Relaxed structures: amorphous Fe67P15Si10Ta8

A learned potential made each cell by melting and quenching, and DFT then relaxed it at 0 K.

A cell of the glass, with its volume free (Fe65P14Si10Ta8), relaxed in r2SCAN:
97
Lattice="10.5792 0 0 0 10.5792 0 0 0 10.5792" pbc="T T T"
Fe 5.678 0.124 0.117
Fe 0.681 2.771 0.33
Si 5.227 8.374 0.411
Fe 1.661 0.511 0.694
Si 8.648 3.162 0.674
P 7.864 10.222 0.669
Fe 1.617 5.244 0.814
Fe 7.481 8.058 0.812
Fe 9.55 1.07 0.932
Fe 5.796 6.083 0.894
Fe 1.964 8.154 0.901
Fe 4.088 4.372 1.233
Fe 4.231 1.813 1.296
Ta 9.939 7.118 1.283
P 6.16 3.736 1.357
Fe 3.675 9.915 1.484
Fe 7.975 5.285 1.62
Fe 6.994 1.572 1.702
P 3.315 6.262 2.014
Fe 2.324 2.911 2.149
Fe 0.544 9.521 2.317
Ta 10.422 4.1 2.411
Fe 6.329 9.579 2.402
Si 0.506 1.402 2.596
Fe 4.7 7.79 2.601
Fe 8.842 10.179 2.909
Fe 1.222 6.801 2.987
P 4.993 0.656 3.106
Fe 7.629 3.584 3.134
Fe 7.454 7.443 3.22
Fe 5.368 5.395 3.267
Si 2.565 8.848 3.332
Fe 5.101 2.96 3.391
Fe 2.709 0.764 3.451
Fe 2.745 4.765 3.566
Fe 9.341 5.927 3.585
P 9.775 8.171 3.718
Fe 9.204 2.014 3.944
Fe 7 1.038 4.102
Fe 0.846 2.804 4.5
P 5.162 8.822 4.474
Fe 0.527 0.042 4.605
P 3.164 2.811 4.602
P 7.399 5.324 4.623
P 0.765 5.354 4.608
Ta 3.321 6.897 5.041
Fe 7.298 9.21 5.089
Fe 0.968 8.175 5.19
P 8.85 0.2 5.263
Fe 6.978 3.085 5.337
Fe 9.343 4.247 5.342
Fe 6.014 6.931 5.274
Fe 2.932 9.738 5.469
Ta 4.783 1.23 5.694
Ta 4.79 4.479 5.839
Ta 8.875 7.108 5.877
Fe 2.227 4.205 6.031
Fe 2.002 1.522 6.133
Fe 7.183 0.683 6.731
Fe 0.825 5.989 6.729
Fe 5.058 9.252 6.687
Si 0.966 10.056 6.906
Fe 9.99 1.207 6.988
Si 0.353 3.367 6.97
Fe 7.076 5.222 7.084
P 6.991 7.883 7.202
Si 8.398 3.049 7.254
Fe 4.842 6.927 7.389
Fe 2.486 8.156 7.449
P 0.07 7.949 7.463
Fe 8.947 9.632 7.469
Si 3.199 0.115 7.625
Fe 6.101 2.874 7.597
Si 2.952 5.696 7.563
Fe 3.633 2.741 7.784
Fe 9.478 5.241 7.933
Fe 5.382 0.69 8.294
Fe 1.549 1.835 8.616
Fe 4.922 4.738 8.78
Fe 1.375 4.46 8.883
Fe 8.895 7.601 8.897
Fe 6.874 9.36 8.986
Fe 9.873 2.943 9.066
Fe 4.219 9.112 9.095
Fe 6.208 6.937 9.216
P 10.401 0.612 9.292
Ta 7.884 1.265 9.266
Fe 7.533 4.157 9.313
Fe 0.819 6.92 9.372
Fe 1.763 9.472 9.417
Fe 3.501 0.898 9.802
Ta 3.471 6.615 9.945
Fe 5.511 2.625 9.964
Si 3.012 3.253 10.168
P 8.007 6.172 10.237
Fe 9.993 5.013 10.374
Fe 9.898 9.308 10.458

A cell of the glass, with its volume free (Fe69P16Si10Ta8), relaxed in r2SCAN:
103
Lattice="10.8181 0 0 0 10.8181 0 0 0 10.8181" pbc="T T T"
Fe 9.58 7.278 0.01
Fe 3.07 8.229 0.131
Fe 6.385 7.09 0.345
Fe 5.21 9.885 0.404
P 0.982 7.429 0.635
Fe 8.02 5.245 0.749
Fe 0.557 9.819 0.843
Si 5.124 1.555 1.001
Fe 9.607 3.14 1.01
Ta 5.259 4.335 0.965
Fe 2.416 5.377 1.02
Si 9.31 0.641 1.059
Fe 10.638 5.423 1.081
Fe 2.999 0.062 1.164
Fe 8.116 9.282 1.206
Fe 3.031 2.836 1.481
Fe 4.437 6.907 1.739
Fe 6.982 0.537 1.769
Fe 0.76 1.441 1.76
Fe 7.301 2.9 1.894
P 8.111 7.118 1.959
P 0.962 3.747 2.128
P 3.847 9.076 2.221
Fe 10.357 7.849 2.37
Fe 2.077 7.667 2.626
Fe 6.24 8.506 2.653
Fe 9.977 10.16 2.956
Fe 5.076 2.674 3.07
Fe 9.294 5.557 3.141
Fe 9.069 1.662 3.247
Fe 3.457 5.28 3.234
Ta 6.409 5.544 3.178
Fe 1.484 9.94 3.236
Fe 5.113 10.729 3.157
Si 2.962 1.045 3.298
Fe 1.008 5.692 3.336
Si 7.664 10.218 3.519
P 8.051 3.641 3.947
Fe 2.162 3.073 4.028
Fe 4.435 7.762 4.032
Fe 8.365 8.026 4.045
Fe 0.368 1.31 4.252
Fe 6.932 1.516 4.42
Fe 10.47 3.783 4.368
Fe 10.725 8.16 4.735
P 4.18 3.775 4.786
Fe 3.432 9.85 4.858
Fe 2.316 7.262 5.088
Fe 4.616 1.443 5.161
P 10.584 6.033 5.212
Si 6.422 7.247 5.18
Fe 8.288 5.43 5.417
P 0.729 10.139 5.412
Fe 4.499 5.832 5.521
Ta 6.089 9.946 5.524
Ta 9.065 10.673 5.539
Fe 1.861 4.878 5.633
Fe 2.255 0.964 5.673
Fe 9.024 2.555 5.883
Ta 6.378 3.601 5.918
Fe 0.686 2.686 6.301
Fe 8.442 7.735 6.565
Fe 4.142 8.153 6.621
Fe 3.329 3.017 6.801
Si 7.111 1.216 7.028
Fe 10.195 4.877 7.045
Fe 1.061 6.958 7.102
Fe 2.127 9.665 7.15
Fe 10.369 9.14 7.187
Si 3.847 0.563 7.315
Fe 6.086 6.312 7.265
P 6.265 8.436 7.47
Fe 3.238 5.943 7.646
P 4.933 4.465 7.714
Si 8.035 5.351 7.759
Fe 7.912 9.872 7.782
Fe 9.564 0.925 7.857
Fe 1.46 4.308 8.06
Fe 8.303 3.048 8.154
Fe 1.781 1.607 8.31
P 10.524 2.969 8.434
Si 9.989 7.046 8.493
P 2.795 7.98 8.497
Fe 5.58 10.45 8.459
Fe 5.91 2.625 8.63
P 0.62 10.536 8.65
Fe 7.738 7.296 9.09
Fe 4.971 7.9 9.278
Fe 0.868 8.434 9.411
Fe 6.222 5.211 9.483
Fe 2.887 10.192 9.498
Ta 3.424 3.823 9.627
Fe 9.502 4.807 9.599
Fe 4.28 1.268 9.699
Fe 1.283 6.002 9.659
Ta 9.425 9.683 9.753
P 6.919 9.204 9.942
Ta 7.36 0.876 10.017
Fe 10.569 1.368 10.111
Si 7.505 3.413 10.346
P 4.136 6.118 10.414
Fe 0.893 3.547 10.492
P 2.123 1.562 10.571

A cell of the glass, with its volume free (Fe65P14Si10Ta8), relaxed in r2SCAN:
97
Lattice="10.6051 0 0 0 10.6051 0 0 0 10.6051" pbc="T T T"
Fe 7.345 1.522 0.082
Fe 4.474 3.292 0.088
P 3.166 9.934 0.188
Fe 1.683 5.96 0.326
Fe 8.242 3.888 0.412
Fe 5.939 7.584 0.401
Fe 8.84 8.178 0.679
Si 7.013 9.866 0.683
P 10.148 10.245 0.741
Ta 1.829 3.367 0.771
Fe 5.074 1.063 0.919
Fe 9.893 5.727 1.001
Fe 3.246 7.627 0.999
Fe 5.962 4.894 1.074
P 3.737 5.125 1.45
Fe 2.775 1.138 1.65
Si 7.511 6.349 1.784
Fe 4.763 9.389 1.82
Si 6.571 2.863 1.949
P 10.176 3.508 1.85
Fe 1.551 9.64 2.03
Fe 0.377 1.321 2.069
Si 0.88 7.376 2.072
Fe 8.632 1.862 2.181
Fe 5.084 6.946 2.584
Fe 7.124 8.541 2.627
Fe 6.585 0.457 2.795
Ta 4.243 2.763 3.03
Fe 9.288 6.989 3.026
Ta 9.514 9.582 2.995
Fe 8.364 4.518 3.118
Fe 0.418 5.24 3.138
Fe 2.736 5.817 3.291
Fe 1.698 2.924 3.396
P 3.973 0.263 3.519
Fe 5.891 4.759 3.673
Ta 2.991 8.394 3.845
P 9.265 0.993 4.246
Fe 7.168 6.664 4.246
Ta 1.335 0.36 4.306
Fe 7.219 2.492 4.296
Fe 10.043 3.064 4.282
Fe 0.494 8.021 4.339
Fe 5.458 9.025 4.35
Si 4.886 6.739 5.003
P 8.836 8.095 4.998
Fe 7.525 10.126 5.031
Fe 5.524 0.988 5.093
Si 1.276 4.394 5.102
Fe 3.728 4.742 5.213
Fe 9.747 5.726 5.262
P 5.207 3.163 5.465
Fe 2.105 6.585 5.682
Fe 3.476 10.357 5.748
Si 8.357 3.917 5.761
Ta 2.808 2.365 5.885
Fe 9.989 10.02 5.98
Fe 8.768 1.574 6.313
Fe 6.358 5.106 6.287
Si 1.647 8.931 6.289
Ta 6.982 7.85 6.635
Fe 3.909 8.186 6.556
P 5.563 9.827 6.575
Fe 10.25 7.63 6.766
Fe 10.458 3.345 6.93
Fe 6.669 2.721 7.081
Fe 1.584 0.58 7.154
Fe 2.115 4.527 7.212
Fe 4.307 5.963 7.307
Fe 4.507 1.114 7.423
P 0.182 5.611 7.428
Fe 7.077 0.333 7.852
Fe 4.379 3.594 7.902
Fe 8.445 5.034 7.899
P 10.225 1.094 8.108
Fe 0.314 9.371 8.341
Ta 2.122 7.01 8.415
P 8.922 8.311 8.429
Si 6.326 6.274 8.534
Fe 2.899 9.657 8.455
Fe 1.555 2.542 8.558
Fe 8.495 2.574 8.622
Si 4.607 8.005 8.849
P 5.7 1.943 9.152
Fe 6.969 8.652 9.199
Fe 6.502 4.084 9.304
P 2.692 4.555 9.303
Fe 10.315 6.847 9.335
Fe 10.358 4.4 9.499
Fe 8.829 10.459 9.534
Fe 3.412 1.393 9.591
Fe 5.266 10.215 9.582
Fe 4.388 5.912 9.956
Fe 8.062 6.211 10.046
Fe 1.228 0.484 10.057
Fe 9.979 2.028 10.481
Fe 1.159 8.509 10.488

A cell of the glass, with its volume free (Fe69P16Si10Ta8), relaxed in r2SCAN:
103
Lattice="10.8163 0 0 0 10.8163 0 0 0 10.8163" pbc="T T T"
Fe 8.742 2.338 0.192
P 7.07 0.783 0.307
P 0.972 0.354 0.533
Fe 5.13 5.69 0.626
Ta 0.421 6.288 0.573
Fe 0.859 8.907 0.611
Fe 9.347 10.42 0.599
P 6.847 7.296 0.72
Fe 4.708 1.071 0.802
Si 8.828 4.843 0.847
Fe 6.527 3.277 0.923
Fe 2.494 2.181 1.003
Fe 2.982 7.451 1.02
Fe 2.688 4.796 1.144
P 4.264 9.356 1.132
Fe 6.52 9.626 1.113
Fe 9.078 7.795 1.159
Ta 0.325 3.612 1.526
Fe 2.587 10.5 1.967
Fe 7.067 5.566 2.136
Si 9.868 1.486 2.203
Fe 4.439 3.635 2.306
Fe 5.326 7.703 2.369
Fe 8.366 3.265 2.582
P 0.374 7.846 2.639
Fe 0.01 10.141 2.572
Fe 6.097 1.703 2.714
P 3.799 6.022 2.714
Fe 8.034 0.225 2.788
Fe 1.508 5.886 2.994
Fe 1.208 1.498 3.111
Si 3.674 1.526 3.116
Ta 9.647 5.877 3.079
Fe 4.924 10.292 3.055
P 6.971 9.211 3.311
P 6.418 3.931 3.503
Fe 9.203 8.721 3.54
Fe 2.268 3.53 3.661
Ta 2.875 8.364 3.7
Fe 10.229 3.23 3.944
Fe 7.449 7.151 3.944
P 1.615 10.468 4.222
Fe 5.442 5.886 4.307
Fe 6.483 0.193 4.812
Ta 9.69 0.579 4.83
Fe 7.497 2.37 4.761
Fe 3.071 5.562 4.844
Fe 4.736 3.103 4.856
Fe 8.143 4.816 4.936
Fe 5.627 8.457 4.967
Fe 0.212 8.912 5.197
P 4.097 10.085 5.21
Ta 0.343 5.063 5.442
Fe 3.029 1.303 5.499
Fe 0.756 2.296 5.613
Fe 9.252 7.05 5.559
P 1.711 7.189 5.679
Fe 7.842 9.163 5.763
Si 2.557 3.634 6.096
Si 9.304 3.089 6.167
Fe 6.8 6.47 6.346
Fe 4.051 7.408 6.322
Si 4.757 5.044 6.418
Si 1.123 0.055 6.54
P 5.831 1.903 6.453
Fe 7.937 1.077 6.85
Fe 6.917 3.935 7.05
Fe 5.48 10.549 7.046
Fe 9.885 9.726 7.223
Fe 10.787 7.161 7.379
Fe 1.79 8.76 7.397
Fe 10.306 1.357 7.507
Fe 9.003 5.255 7.507
Fe 4.195 2.981 7.653
Fe 0.315 3.771 7.731
Ta 2.49 5.686 7.681
Fe 5.973 8.274 7.746
Fe 8.489 7.832 7.796
Fe 3.187 10.809 7.793
Fe 1.904 2.018 7.871
P 7.474 9.968 7.988
P 3.87 8.727 8.331
Fe 8.774 2.848 8.499
Fe 5.12 5.015 8.73
Si 6.893 6.508 8.909
P 0.372 5.745 8.984
Fe 0.811 10.418 8.993
Ta 6.285 1.999 9.073
Fe 8.895 0.384 9.224
Si 3.601 1.529 9.532
Fe 1.857 7.719 9.532
Si 10.112 8.634 9.623
Fe 5.428 10.258 9.605
Fe 7.357 4.379 9.724
Fe 9.034 6.46 9.783
Fe 0.135 1.93 9.874
Fe 1.947 3.77 9.856
Fe 10.05 4.142 9.908
P 3.315 5.84 10.037
Fe 7.644 8.787 9.963
Fe 5.018 7.883 10.217
Fe 2.954 10.001 10.194
Fe 4.41 3.521 10.518
